Relaxed crystal structures

As3Te4 (R-3m), relaxed in r2SCAN+rVV10:
{"group": "R-3m", "cell": {"a": 4.183, "c": 37.136}, "sites": [["As", "3a", 0, 0, 0], ["As", "6c", 0, 0, 0.4264], ["Te", "6c", 0, 0, 0.134], ["Te", "6c", 0, 0, 0.2888]]}

Sb3Te4 (R-3m), relaxed in r2SCAN+rVV10:
{"group": "R-3m", "cell": {"a": 4.455, "c": 39.069}, "sites": [["Sb", "3a", 0, 0, 0], ["Sb", "6c", 0, 0, 0.4267], ["Te", "6c", 0, 0, 0.1338], ["Te", "6c", 0, 0, 0.2889]]}

Sb3Se4 (R-3m), relaxed in r2SCAN+rVV10:
{"group": "R-3m", "cell": {"a": 4.199, "c": 37.201}, "sites": [["Sb", "3a", 0, 0, 0], ["Sb", "6c", 0, 0, 0.4272], ["Se", "6c", 0, 0, 0.1311], ["Se", "6c", 0, 0, 0.2902]]}

Bi3Te2S2 (R-3m), relaxed in r2SCAN+rVV10:
{"group": "R-3m", "cell": {"a": 4.368, "c": 38.084}, "sites": [["Bi", "3a", 0, 0, 0], ["Bi", "6c", 0, 0, 0.4164], ["Te", "6c", 0, 0, 0.1273], ["S", "6c", 0, 0, 0.2957]]}

As3Se4 (R-3m), relaxed in r2SCAN+rVV10:
{"group": "R-3m", "cell": {"a": 3.91, "c": 36.038}, "sites": [["As", "3a", 0, 0, 0], ["As", "6c", 0, 0, 0.4248], ["Se", "6c", 0, 0, 0.1281], ["Se", "6c", 0, 0, 0.2909]]}

As3Te4 (R-3m), relaxed in LDA:
{"group": "R-3m", "cell": {"a": 4.142, "c": 36.324}, "sites": [["As", "3a", 0, 0, 0], ["As", "6c", 0, 0, 0.4268], ["Te", "6c", 0, 0, 0.1353], ["Te", "6c", 0, 0, 0.2884]]}

Bi3Te4 (R-3m), relaxed in LDA:
{"group": "R-3m", "cell": {"a": 4.544, "c": 38.131}, "sites": [["Bi", "3a", 0, 0, 0], ["Bi", "6c", 0, 0, 0.4291], ["Te", "6c", 0, 0, 0.1368], ["Te", "6c", 0, 0, 0.2883]]}
